Relaxed structures: amorphous Ni55Ir18P18Ta9

A learned potential made each cell by melting and quenching, and DFT then relaxed it at 0 K.

A cell of the glass, with its volume free (Ir17Ni54P18Ta9), relaxed in r2SCAN:
98
Lattice="10.6295 0 0 0 10.6295 0 0 0 10.6295" pbc="T T T"
Ni 5.448 4.56 0.045
P 0.495 9.008 0.106
Ni 4.198 2.068 0.215
Ir 10.307 3.391 0.187
P 8.72 1.737 0.324
Ni 1.928 2.425 0.326
Ni 2.495 8.21 0.552
Ni 6.51 1.779 0.665
Ni 5.485 7.454 0.657
Ni 5.504 9.915 0.706
Ni 3.518 5.959 0.77
Ta 7.795 8.633 0.828
P 3.382 3.884 1.1
P 7.092 4.749 1.516
Ta 9.778 5.51 1.672
Ni 9.151 0.073 1.807
Ni 10.071 8.099 1.857
P 4.925 0.975 1.968
Ni 1.362 4.222 1.986
Ni 0.995 10.014 1.997
Ir 8.395 2.91 2.209
Ni 5.377 3.32 2.245
P 3.774 7.526 2.227
Ni 7.751 6.866 2.364
Ir 3.44 9.838 2.384
Ta 0.411 1.919 2.452
Ni 3.059 2.122 2.458
Ni 1.562 6.665 2.528
Ni 6.825 0.14 2.638
Ni 5.578 5.81 2.774
Ir 5.799 8.475 3.009
Ni 3.355 4.765 3.148
Ni 8.526 9.002 3.563
Ni 7.894 4.982 3.694
P 10.392 10.25 3.832
Ni 1.961 0.512 3.977
Ir 10.318 3.943 3.986
Ir 9.832 6.806 4.041
Ni 8.54 0.873 4.068
Ir 1.495 8.614 4.219
Ir 4.643 0.962 4.253
Ni 6.872 2.853 4.27
P 5.039 4.106 4.275
Ni 3.69 6.919 4.272
Ir 2.196 3.045 4.72
Ta 6.971 7.121 4.812
Ta 1.44 5.669 4.917
Ni 0.067 1.587 5.016
Ni 6.691 9.873 5.008
Ta 4.1 9.246 5.138
P 8.563 4.082 5.483
P 6.626 1.326 5.657
Ni 6.427 4.813 5.768
Ni 3.767 4.976 5.853
Ni 4.774 2.742 6.074
Ni 10.606 10.023 6.072
Ni 2.795 0.726 6.193
Ni 8.638 2.014 6.225
Ir 8.621 8.344 6.255
Ni 9.63 5.78 6.441
Ni 0.586 7.592 6.399
Ni 10.626 3.573 6.506
P 2.014 9.234 6.643
Ni 5.14 0.34 6.814
Ni 3.19 7.255 6.801
P 5.21 6.246 6.878
P 2.59 3.365 6.957
Ir 5.821 8.478 7.013
P 10.487 1.268 7.215
Ta 7.789 10.455 7.394
Ni 8.118 3.998 7.545
Ni 7.415 6.282 7.632
Ir 1.569 5.322 7.732
Ni 6.738 2.092 7.798
P 9.75 7.403 8.015
Ni 5.761 4.465 8.115
Ni 1.463 0.083 8.175
Ni 3.664 9.54 8.166
Ni 3.559 1.878 8.313
Ir 1.066 2.689 8.627
Ni 9.866 9.607 8.646
Ni 9.139 1.987 8.731
Ir 1.476 8.076 8.812
Ni 7.786 8.289 8.917
Ta 9.749 5.011 8.969
Ni 5.165 6.662 9.053
Ni 5.293 0.446 9.207
P 5.464 2.754 9.325
P 2.993 6.453 9.32
P 5.599 8.845 9.421
Ni 3.249 4.21 9.472
Ir 7.703 0.016 9.946
Ni 7.618 3.518 9.932
Ni 9.85 7.345 10.173
Ta 2.779 0.031 10.446
Ir 7.654 6.113 10.385
Ir 0.208 0.624 10.45
Ni 1.148 5.622 10.486

A cell of the glass, with its volume free (Ir19Ni56P18Ta9), relaxed in r2SCAN:
102
Lattice="10.8244 0 0 0 10.8244 0 0 0 10.8244" pbc="T T T"
Ni 9.58 7.205 0.006
Ni 9.537 2.453 0.386
Ir 8.697 0.081 0.471
Ta 1.126 3.837 0.45
Ni 2.704 6.419 0.546
Ni 9.472 4.812 0.564
Ir 7.034 6.764 0.67
Ir 3.906 3.246 0.867
Ta 3.866 8.827 0.926
Ir 6.072 10.359 0.903
Ni 10.332 9.148 1.145
Ni 0.44 6.102 1.288
Ir 1.768 10.331 1.3
Ni 4.861 5.71 1.372
Ni 3.869 0.642 1.827
Ni 5.925 1.949 1.834
P 8.662 7.758 1.909
Ir 7.768 3.951 2.096
Ni 1.531 8.039 2.054
Ni 10.547 0.718 2.177
Ni 1.749 2.02 2.259
Ni 10.413 3.477 2.468
P 5.466 3.988 2.536
Ta 8.297 1.579 2.621
Ir 2.183 4.714 2.662
Ir 5.729 8.233 2.678
Ni 3.434 6.916 2.843
Ir 8.113 9.715 2.922
Ni 6.68 5.95 3.183
Ir 9.433 5.923 3.171
Ni 3.409 9.469 3.349
Ni 3.89 2.486 3.5
Ni 10.395 8.4 3.536
Ta 5.784 10.808 3.511
P 0.854 6.401 3.573
Ni 1.193 10.399 3.844
Ni 4.468 5.016 4.217
Ir 6.417 2.775 4.345
P 9.827 10.505 4.264
P 3.423 0.497 4.502
P 4.335 7.694 4.545
Ir 10.141 1.971 4.561
Ni 0.552 4.322 4.589
Ni 1.774 1.847 4.765
P 2.759 3.794 4.804
Ta 8.605 4.056 4.828
Ir 1.887 7.977 4.8
Ni 7.878 0.574 5.047
P 8.339 6.74 5.134
Ni 6.319 7.935 5.4
Ni 8.525 8.931 5.395
Ir 6.464 5.332 5.655
Ni 4.462 9.621 5.657
Ni 5.232 1.08 5.805
Ni 2.236 5.632 5.891
Ni 0.025 9.408 5.859
P 6.654 10.045 6.217
Ni 2.177 10.524 6.193
Ni 8.401 2.141 6.74
Ni 10.3 3.585 6.659
Ni 5.997 3.08 6.824
Ir 3.735 7.384 6.81
Ta 0.019 1.079 6.916
Ir 2.031 3.238 6.93
Ir 9.311 5.991 7.202
Ni 0.92 7.435 7.18
Ni 4.447 4.94 7.429
P 0.692 5.207 7.395
P 5.905 6.723 7.403
P 9.693 8.303 7.396
Ni 8.837 10.333 7.387
P 4.093 2.261 7.592
P 2.819 9.192 7.819
Ni 4.268 0.044 7.851
Ni 6.608 0.741 7.884
Ni 5.767 8.92 7.867
Ni 7.112 4.924 8.078
Ni 0.728 9.693 8.147
Ni 2.159 1.047 8.278
P 7.286 2.752 8.579
Ni 9.137 3.777 8.847
Ir 2.413 5.992 8.806
Ni 7.629 7.501 8.808
Ni 8.928 1.266 9.005
Ir 0.405 2.606 9.114
Ni 2.851 3.321 9.275
Ni 5.275 3.362 9.287
Ni 3.987 7.955 9.448
Ni 9.564 9.122 9.427
Ni 0.021 5.553 9.519
Ni 5.551 6.084 9.522
Ni 7.307 10.029 9.476
P 8.563 5.746 9.617
Ni 2.706 10.083 9.756
Ta 0.195 0.268 10.199
Ta 4.584 1.016 10.195
P 3.906 4.992 10.248
P 6.058 8.44 10.221
Ta 1.13 7.985 10.253
Ni 6.972 1.707 10.458
Ni 7.211 4.255 10.495
Ni 2.234 1.536 10.799

A cell of the glass, with its volume free (Ir17Ni54P18Ta9), relaxed in r2SCAN:
98
Lattice="10.6616 0 0 0 10.6616 0 0 0 10.6616" pbc="T T T"
P 2.486 9.974 0.124
Ta 2.077 2.034 0.268
Ni 6.719 4.738 0.396
Ni 4.649 2.596 0.539
P 9.079 4.241 0.601
Ni 0.727 7.883 0.602
Ni 6.363 9.33 0.555
Ni 10.135 2.183 0.705
Ta 4.292 7.714 0.743
Ni 8.529 0.246 0.771
Ir 0.806 4.364 0.832
Ir 0.416 10.571 1.214
Ni 7.835 2.6 1.302
Ni 9.521 6.134 1.537
Ni 6.997 7.159 1.469
Ni 2.345 6.301 1.59
Ta 9.098 8.638 1.609
Ni 3.247 0.712 2.048
Ta 6.033 0.787 1.967
Ni 3.012 3.814 2.028
Ni 2.355 8.923 2.006
P 5.925 3.467 2.11
Ir 4.839 5.488 2.228
Ni 4.8 9.324 2.578
Ni 7.375 5.038 2.746
Ir 1.017 2.275 2.785
Ni 9.537 3.767 2.772
Ta 9.243 0.958 3.017
Ni 7.172 9.328 2.969
Ir 0.414 7.604 3.073
Ta 1.072 5.147 3.408
Ni 8.445 7.072 3.647
P 3.26 2.473 3.72
Ta 5.929 7.168 3.741
Ir 3.286 7.284 3.722
Ni 1.054 10.269 3.652
Ir 7.204 2.591 3.824
P 3.116 9.635 4.018
Ir 4.722 0.771 4.25
Ni 3.608 4.592 4.283
Ir 9.438 9.3 4.376
P 8.576 4.948 4.515
Ni 7.187 0.177 4.826
P 0.615 1.293 4.846
Ni 6.025 4.84 4.893
Ni 1.709 3.19 5.137
Ni 4.885 8.98 5.099
Ni 10.018 3.466 5.193
Ni 10.098 6.642 5.343
Ir 1.253 8.435 5.472
Ni 7.29 8.352 5.517
Ni 9.307 1.086 5.6
P 6.123 2.029 5.813
Ni 2.607 0.086 5.875
P 0.873 5.168 5.925
Ni 2.836 6.238 5.945
Ir 3.942 2.591 6.16
Ni 7.785 6.12 6.174
Ni 5.252 6.881 6.193
Ni 7.772 3.64 6.251
P 4.423 4.819 6.45
P 8.395 9.929 6.486
Ni 5.982 9.929 6.938
Ni 3.272 8.506 6.958
Ir 0.807 1.528 7.116
Ni 9.876 8.54 7.231
Ni 9.864 4.85 7.32
Ir 7.578 1.242 7.432
P 9.471 2.629 7.375
Ni 2.01 4.077 7.362
P 1.053 9.829 7.355
Ni 1.121 6.765 7.506
P 3.962 10.52 7.629
Ni 6.117 5.067 7.94
Ni 6.814 7.59 7.87
Ni 5.222 1.508 8.148
P 8.124 5.87 8.332
Ta 3.821 6.555 8.435
Ni 2.876 1.619 8.45
Ni 4.105 3.74 8.456
Ir 4.837 8.849 9.027
Ta 7.538 9.688 9.03
Ni 0.278 3.167 9.075
Ni 2.036 8.589 9.12
Ir 8.155 3.593 9.159
P 0.011 7.406 9.203
Ni 9.333 1.193 9.287
Ni 1.066 0.35 9.365
P 5.877 3.366 9.501
P 2.223 4.164 9.519
Ni 9.962 5.468 9.653
Ir 9.926 9.42 9.805
Ni 1.816 6.235 9.91
Ni 5.968 6.668 9.947
Ni 8.31 7.357 9.977
Ir 6.734 1.253 10.12
Ni 4.349 0.306 10.476
Ni 4.011 5.071 10.545

A cell of the glass, with its volume free (Ir19Ni56P18Ta9), relaxed in r2SCAN:
102
Lattice="10.7649 0 0 0 10.7649 0 0 0 10.7649" pbc="T T T"
P 7.374 2.543 0.018
Ir 6.885 7.177 0.147
Ni 0.979 3.239 0.228
Ir 1.778 0.709 0.315
P 10.221 0.421 0.448
Ni 9.844 4.86 0.618
Ni 3.447 9.589 0.57
Ni 5.318 3.255 0.689
Ir 1.175 6.329 0.736
Ni 9.482 2.463 0.796
Ni 7.961 0.529 0.855
Ni 9.531 7.388 0.911
Ta 1.024 8.929 0.975
Ir 3.677 7.073 1.055
Ni 5.872 9.618 1.064
Ni 3.165 4.508 1.186
Ni 3.484 1.857 1.725
P 7.712 8.637 1.729
Ni 5.875 1.188 1.8
Ni 5.547 5.409 1.777
Ni 9.566 9.752 2.043
Ni 7.384 3.35 2.107
P 1.13 4.384 2.132
Ta 7.965 5.825 2.237
Ni 0.858 2.09 2.486
P 3.896 8.685 2.638
P 5.02 3.11 2.831
Ir 2.377 10.456 2.762
Ni 10.431 6.535 2.923
Ni 5.93 7.856 2.916
Ta 8.886 1.513 3.091
Ir 9.806 3.972 3.086
Ni 1.938 7.615 3.096
Ni 7.358 10.295 3.143
Ni 5.001 10.357 3.355
Ni 2.952 3.548 3.506
P 10.761 8.614 3.564
Ir 4.009 6.139 3.689
Ni 10.757 0.02 3.907
Ir 8.446 7.985 3.889
Ni 6.346 4.415 4.065
Ni 1.328 5.258 4.149
Ir 6.438 1.795 4.185
Ni 3.848 1.436 4.284
P 1.753 1.254 4.366
P 6.441 6.535 4.478
Ni 8.615 5.54 4.688
Ni 3.934 8.615 4.802
Ni 10.647 2.196 4.964
Ni 1.559 9.17 5.022
Ni 6.362 9.188 5.176
P 10.386 4.33 5.372
P 3.137 4.736 5.391
P 5.202 0.226 5.514
Ir 8.5 0.451 5.463
Ir 8.265 3.207 5.628
Ni 4.646 3.184 5.713
Ni 2.415 6.913 5.707
Ta 10.695 6.882 5.675
Ni 9.977 9.201 5.709
Ni 2.252 2.378 6.136
Ir 5.123 5.737 6.202
Ni 3.114 10.586 6.232
Ni 7.585 7.004 6.283
Ni 1.399 4.708 6.634
P 7.945 9.098 6.569
Ta 0.584 0.361 6.705
Ni 6.43 1.665 6.781
P 6.436 3.932 6.803
Ni 9.224 5.293 7.143
Ni 3.698 8.436 7.243
Ni 10.409 3.095 7.282
P 8.859 1.659 7.433
Ir 1.194 8.648 7.472
Ni 9.487 7.821 7.702
Ir 5.417 10.215 7.717
Ni 4.026 1.585 7.757
Ni 3.44 3.905 7.773
Ni 3.1 6.235 7.914
Ni 9.218 10.272 7.854
P 5.198 7.105 8.021
Ni 6.837 5.529 8.288
Ni 0.543 6.161 8.278
Ni 7.102 8.103 8.425
Ir 1.476 1.989 8.565
Ir 5.736 3.171 8.901
Ta 2.88 10.331 8.9
Ir 7.412 1.042 9.062
Ni 8.672 3.527 9.106
P 10.758 4.19 9.236
Ni 0.303 10.431 9.282
Ta 8.949 6.264 9.547
Ni 2.157 4.949 9.629
Ni 2.506 7.814 9.64
Ni 0.16 7.962 9.657
Ni 4.852 8.424 9.724
P 6.622 9.769 9.79
Ta 3.354 2.769 10.047
Ta 4.736 5.524 9.983
Ir 4.913 0.732 10.176
Ir 8.857 9.322 10.18
Ni 7.215 4.695 10.693

A cell of the glass, with its volume free (Ir17Ni54P18Ta9), relaxed in r2SCAN:
98
Lattice="10.6333 0 0 0 10.6333 0 0 0 10.6333" pbc="T T T"
Ni 9.508 2.741 0.081
Ni 2.04 5.003 0.1
Ir 9.009 7.195 0.313
Ir 2.053 9.439 0.255
P 8.291 4.915 0.445
Ni 5.54 10.519 0.351
Ni 7.471 1.573 0.493
P 0.009 0.869 0.926
Ir 9.034 9.913 1.086
Ir 3.526 3.09 1.209
P 5.559 1.89 1.329
Ir 6.535 8.287 1.311
Ni 6.577 3.812 1.42
Ni 0.34 5.888 1.615
Ta 0.834 3.313 1.695
Ni 4.71 5.526 1.714
Ni 2.634 7.314 1.782
Ni 0.277 8.3 1.816
Ni 4.023 9.51 1.943
Ni 7.437 6.133 2.184
Ir 1.948 0.961 2.283
Ni 9.056 1.535 2.376
Ir 8.992 4.052 2.497
Ni 2.482 5.004 2.545
P 4.771 7.466 2.575
Ta 6.945 10.529 2.599
P 1.981 9.295 2.675
Ir 4.655 1.081 3.236
Ni 4.98 3.602 3.2
P 9.363 9.092 3.233
P 1.322 6.539 3.552
Ir 9.658 6.825 3.597
Ni 0.406 4.576 3.92
Ta 7.263 2.635 3.956
Ir 2.499 2.976 4.001
Ni 5.142 9.141 3.963
Ni 7.533 8.284 4.054
Ni 0.538 9.94 4.209
Ta 0.122 1.806 4.343
Ni 3.053 7.668 4.323
Ni 2.98 10.232 4.351
Ni 3.774 5.224 4.453
Ni 5.653 6.793 4.461
Ni 8.806 0.077 4.554
Ir 7.784 5.337 4.559
P 5.715 4.487 5.071
Ni 9.255 3.532 5.235
Ir 6.352 0.316 5.324
P 4.22 1.433 5.473
Ni 1.765 5.811 5.646
P 5.997 8.705 5.831
Ni 2.156 1.235 5.921
Ir 9.947 8.367 5.879
Ni 0.832 3.513 6.04
Ni 1.82 9.213 6.188
Ni 5.737 2.707 6.339
Ta 9.801 5.708 6.358
Ir 8.223 1.808 6.485
Ir 10.496 0.326 6.576
Ta 3.172 3.816 6.609
Ni 4.775 5.807 6.588
Ir 7.473 7.156 6.628
P 3.12 7.42 6.558
Ni 4.239 10.106 6.665
Ni 7.356 4.396 6.931
Ta 8.203 9.802 7.124
Ni 1.074 7.207 7.408
Ni 3.892 1.734 7.713
Ni 5.053 7.93 7.716
P 2.059 0.117 7.868
Ni 6.209 0.994 7.95
Ni 1.199 2.111 7.96
Ni 9.652 3.462 7.954
Ni 1.145 4.863 8.033
P 6.256 6.057 8.256
Ni 9.537 7.498 8.283
Ni 5.184 4.133 8.398
Ni 2.834 8.733 8.42
Ni 0.509 9.319 8.569
P 8.124 1.822 8.821
Ni 8.316 5.614 8.772
Ir 3.224 6.212 8.754
P 5.526 9.757 8.87
Ni 2.981 3.368 9.196
Ni 9.958 0.699 9.283
Ni 7.021 7.996 9.29
Ni 3.648 0.131 9.462
P 0.769 3.366 9.613
Ni 7.273 3.597 9.571
P 9.221 9.115 9.575
Ni 7.528 10.41 9.586
Ni 5.094 2.139 9.871
Ta 1.05 7.234 9.991
Ni 10.237 5.074 10.076
Ni 1.719 1.443 10.336
P 4.283 4.78 10.328
Ni 6.289 5.838 10.44
Ta 4.304 8.079 10.434

A cell of the glass, with its volume free (Ir19Ni56P18Ta9), relaxed in r2SCAN:
102
Lattice="10.8021 0 0 0 10.8021 0 0 0 10.8021" pbc="T T T"
P 3.007 4.61 0.146
Ni 8.626 2.607 0.244
P 8.529 7.917 0.521
Ni 5.121 5.124 0.646
P 4.981 7.364 0.717
Ni 6.614 8.809 0.921
P 1.597 9.336 0.938
P 6.826 3.729 0.958
Ni 8.169 5.447 1.048
Ni 4.157 9.349 1.027
Ni 7.02 0.77 1.069
Ni 4.958 2.655 1.202
Ni 10.253 6.888 1.22
Ni 2.692 7.479 1.308
Ni 0.341 0.3 1.354
Ni 2.757 0.42 1.458
Ni 2.368 2.811 1.51
Ni 1.472 5.382 1.562
Ni 10.7 2.795 1.844
P 5.015 0.419 1.871
P 9.137 1.165 1.875
Ni 8.739 9.657 1.953
P 10.088 4.913 2.276
Ni 8.3 3.298 2.49
Ta 3.696 4.521 2.9
Ir 6.324 4.998 2.939
Ni 4.935 7.533 2.86
Ni 6.2 9.853 3.033
Ta 7.6 7.275 3.055
Ni 1.252 8.995 3.08
Ir 4.036 1.855 3.397
Ni 7.638 1.135 3.543
Ta 1.521 1.413 3.524
Ni 0.035 6.721 3.525
Ni 3.565 9.978 3.46
Ni 10.121 0.18 3.609
Ni 1.089 4.235 3.605
P 9.924 8.708 3.607
Ir 2.539 6.668 3.652
Ir 8.91 5.022 4.295
Ni 9.622 2.496 4.356
Ni 8.104 9.714 4.405
P 7.351 3.183 4.553
Ni 5.146 3.694 4.831
Ni 4.648 6.142 4.836
P 5.175 10.091 4.937
Ni 2.688 3.063 5.137
Ni 8.964 7.445 5.227
Ir 6.338 8.075 5.167
Ni 1.69 10.207 5.198
P 0.482 3.412 5.432
Ir 5.887 1.398 5.513
Ni 6.841 5.567 5.47
Ir 3.62 8.399 5.536
Ir 1.081 7.767 5.572
Ni 3.468 0.83 5.734
Ni 0.035 5.519 5.755
Ir 10.161 9.693 5.84
Ni 0.178 1.254 5.856
Ta 2.505 5.37 6.034
Ta 8.36 0.955 6.14
P 5.164 4.936 6.649
Ni 7.927 9.26 6.775
Ni 9.646 3.274 6.895
Ni 7.052 3.397 6.871
Ir 8.738 5.663 7.079
Ni 5.532 9.829 7.065
P 1.767 0.74 7.164
Ir 4.164 2.955 7.193
Ir 1.459 3.006 7.464
Ni 4.311 6.712 7.555
Ta 6.833 7.14 7.7
Ta 10.156 7.823 7.676
P 3.487 8.809 7.784
Ni 1.264 9.538 7.787
Ni 1.961 7.143 7.879
Ni 5.896 1.211 8.07
Ni 0.248 5.253 8.189
Ni 9.68 10.412 8.176
Ir 3.589 0.227 8.382
Ir 8.401 1.807 8.608
Ni 2.737 4.849 8.567
Ir 5.53 4.784 8.861
P 10.436 2.832 9.04
Ta 8.029 4.427 9.186
Ir 7.898 8.943 9.307
Ni 0.643 0.777 9.411
Ir 5.129 8.622 9.38
Ni 9.21 6.624 9.634
P 7.002 0.232 9.681
Ni 3.95 2.899 9.741
Ni 2.514 8.749 9.839
Ni 6.354 2.594 9.995
Ni 3.719 6.506 9.974
Ni 1.564 3.123 10.065
Ta 1.127 6.581 10.123
Ir 10.621 8.92 10.209
P 2.639 1.247 10.286
Ni 6.731 6.702 10.28
Ni 4.95 0.489 10.473
Ni 9.12 0.249 10.562
Ir 10.327 4.527 10.672
